Relaxed surfaces of GaCoAl2O6 (Pc)

Miller indices refer to the conventional cell with roughly a = 7.1 Å, b = 4.8 Å, c = 5.2 Å, beta = 95.6°. A slab's termination, or an adsorbate's site, needn't be the most stable one. Unless it was free, the lattice is the bulk crystal's, which may come from another functional.

A (10-1) slab (12 Al, 6 Co, 6 Ga and 36 O atoms), relaxed in r2SCAN with the first 23 atoms held:
60
Lattice="4.8175 0 0 0 8.3467 0 0 0 26.7276" pbc="T T F"
Al 1.203 1.444 10.988
Al 3.617 5.542 10.983
Co 3.621 2.815 11.375
Ga 1.201 6.952 11.522
O 1.978 0.184 12.313
O 4.567 1.392 12.28
O 1.915 2.691 12.289
O 4.4 4.324 12.258
O 2.144 5.504 12.299
O 4.278 6.906 12.28
Al 3.615 0.059 13.17
Al 1.2 4.157 13.165
Co 1.197 1.43 13.557
Ga 3.617 5.566 13.704
O 0.417 2.939 14.441
O 0.25 0.006 14.463
O 2.902 1.306 14.471
O 2.673 4.118 14.481
O 0.54 5.521 14.463
O 2.84 7.146 14.495
Al 3.617 2.772 15.348
Al 1.203 7.02 15.353
Co 3.621 0.045 15.74
Co 3.591 5.562 7.439
Ga 1.195 1.39 7.801
O 4.245 1.426 7.888
O 2.03 2.955 7.941
O 4.48 6.981 7.896
O 2.068 8.197 7.88
O 4.529 4.18 7.951
O 1.948 5.481 7.965
Al 3.603 2.849 8.843
Al 1.213 6.913 8.872
Co 1.195 4.218 9.108
Ga 3.612 8.329 9.107
O 0.514 8.321 10.048
O 2.83 1.546 10.104
O 0.268 2.783 10.081
O 2.889 4.085 10.107
O 0.429 5.695 10.091
O 2.692 6.913 10.1
Ga 1.2 4.181 15.861
O 4.41 1.532 16.655
O 2.121 2.736 16.679
O 4.294 4.146 16.665
O 2.001 5.73 16.677
O 4.532 6.961 16.652
O 1.929 8.307 16.661
Al 1.216 1.407 17.703
Al 3.609 5.617 17.711
Co 1.207 7.006 17.845
Ga 3.617 2.807 18.046
O 0.489 0.086 18.809
O 0.299 5.685 18.82
O 2.784 6.864 18.823
O 2.712 1.413 18.875
O 0.48 2.747 18.865
O 2.894 4.307 18.893
Al 3.616 8.331 18.882
Al 1.211 4.272 19.028

A (010) slab (12 Al, 6 Co, 6 Ga and 36 O atoms), relaxed in r2SCAN:
60
Lattice="5.1699 0 0 -0.6971 7.0471 0 0 0 27.9439" pbc="T T F"
O -0.48 5.453 6.965
O 3.027 2.802 7.243
O 1.749 0.729 7.317
Ga 3.485 4.493 7.857
Al 1.395 2.426 8.035
Al 0.796 6.105 7.967
Co 3.395 1.093 8.05
O 1.283 4.197 8.516
O 2.626 6.322 8.643
O -0.156 1.81 8.895
O 2.427 1.781 9.485
O 0.064 6.386 9.61
O 3.914 4.186 9.701
Ga 0.665 4.555 10.306
Al 3.506 6.008 10.311
Co 0.865 1.068 10.373
Al 3.904 2.462 10.385
O 4.286 0.684 11.058
O 0.501 2.8 11.132
O 2.076 5.356 11.277
O -0.501 5.348 11.827
O 3.078 2.793 12.004
O 1.698 0.684 12.07
Co 3.451 1.066 12.775
Al 1.283 2.443 12.776
Ga 3.248 4.558 12.771
Al 0.945 6.015 12.765
O 1.33 4.182 13.429
O 2.682 6.366 13.549
O 4.982 1.786 13.718
O 2.397 1.786 14.226
O 0.097 6.366 14.395
O 3.915 4.182 14.515
Co 0.866 1.066 15.169
Al 3.868 2.443 15.168
Ga 0.663 4.558 15.173
Al 3.53 6.015 15.179
O 4.283 0.684 15.874
O 0.493 2.793 15.94
O 2.084 5.348 16.117
O -0.509 5.356 16.667
O 3.086 2.8 16.812
O 1.701 0.684 16.886
Co 3.45 1.068 17.57
Al 1.319 2.462 17.558
Ga 3.25 4.555 17.638
Al 0.921 6.008 17.633
O 1.329 4.186 18.243
O 2.648 6.386 18.334
O -0.158 1.781 18.459
O 2.429 1.81 19.049
O 0.041 6.322 19.301
O 3.868 4.197 19.428
Co 0.81 1.093 19.894
Al 3.98 2.426 19.909
Al 3.381 6.105 19.977
Ga 0.9 4.493 20.087
O 4.334 0.729 20.627
O 0.442 2.802 20.701
O 2.105 5.453 20.979

A (100) slab (8 Al, 4 Co, 4 Ga and 24 O atoms), relaxed in r2SCAN with the first 16 atoms held:
40
Lattice="4.8175 0 0 0 5.1699 0 0 0 26.7248" pbc="T T F"
Co 1.197 0.171 10.949
Co 3.621 2.756 10.949
O 0.25 1.698 11.666
O 4.567 4.283 11.666
Al 3.615 0.579 12.314
Al 1.203 3.164 12.314
O 2.84 2.373 12.668
O 1.978 4.958 12.668
O 4.278 0.631 14.057
O 0.54 3.216 14.057
Ga 3.617 2.551 14.425
Ga 1.201 5.136 14.425
O 2.144 1.399 15.231
O 2.673 3.984 15.231
Al 3.617 0.267 15.904
Al 1.2 2.852 15.904
O 4.285 1.439 7.033
O 0.532 4.024 7.033
Ga 1.08 0.634 7.435
Ga 3.737 3.219 7.435
O 2.133 2.091 8.094
O 2.684 4.676 8.094
Al 3.601 0.972 8.816
Al 1.217 3.557 8.816
O 0.414 0.123 9.234
O 4.404 2.708 9.234
O 2.895 1.011 10.539
O 1.923 3.596 10.539
O 4.413 1.986 16.279
O 0.404 4.571 16.279
O 2.885 0.29 17.59
O 1.933 2.874 17.59
Co 3.637 2.021 18.063
Co 1.181 4.606 18.063
O 0.242 0.963 18.855
O 4.576 3.548 18.855
Al 1.349 2.45 19.281
Al 3.469 5.035 19.281
O 2.827 1.548 19.742
O 1.99 4.133 19.742

A (011) slab (12 Al, 6 Co, 6 Ga and 36 O atoms), relaxed in r2SCAN with the first 20 atoms held:
60
Lattice="7.0666 0 0 -0.51 7.0631 0 0 0 23.2231" pbc="T T F"
O 3.052 0.233 10.527
O 0.53 1.338 10.527
O 6.278 3.734 10.539
O 3.854 4.909 10.553
Al 2.252 1.965 10.872
Al 5.787 1.965 10.87
Al 2.021 5.56 10.903
Al 5.561 5.56 10.897
O 1.838 3.668 11.509
O 0.293 5.864 11.525
O 5.616 0.163 11.565
O 4.093 2.273 11.55
Co 0.318 0.503 12.254
Co 3.84 0.502 12.265
Ga 0.165 3.98 12.352
Ga 3.693 3.98 12.357
O 2.08 1.195 12.65
O 6.571 2.197 12.68
O 5.385 4.765 12.697
O 2.753 5.786 12.674
O 6.258 0.53 7.017
O 3.768 1.652 7.023
O 0.014 5.238 7.041
O 2.408 4.012 7.059
Al 5.444 2.117 7.452
Al 2.099 2.31 7.464
Al 1.693 5.667 7.475
Al 5.421 5.886 7.47
O 1.833 0.419 7.931
O 0.29 2.505 7.935
O 5.121 3.922 7.871
O 3.562 6.115 7.864
Co 3.582 0.745 8.698
Co 0.045 0.762 8.72
Ga -0.112 4.209 8.787
Ga 3.46 4.252 8.776
O 5.348 1.439 9.168
O 2.794 2.443 9.193
O 1.574 5.022 9.217
O 6.009 6.054 9.197
O 4.325 1.113 14.005
O 2.977 3.477 14.012
O 0.579 4.681 14.03
O 6.315 7.056 14.007
Al 2.467 1.712 14.436
Al 6.048 1.765 14.436
Al 2.284 5.343 14.424
Al 5.784 5.307 14.443
O 0.775 2.072 15.134
O 5.613 3.446 15.14
O 4.081 5.6 15.06
O 1.815 6.984 15.077
Co 0.485 0.205 15.697
Co 4.168 0.305 15.66
Ga 3.814 3.662 15.797
Ga 0.461 3.893 15.82
O 5.86 0.879 16.089
O 3.351 1.912 16.148
O 6.573 5.535 16.138
O 2.158 4.483 16.221
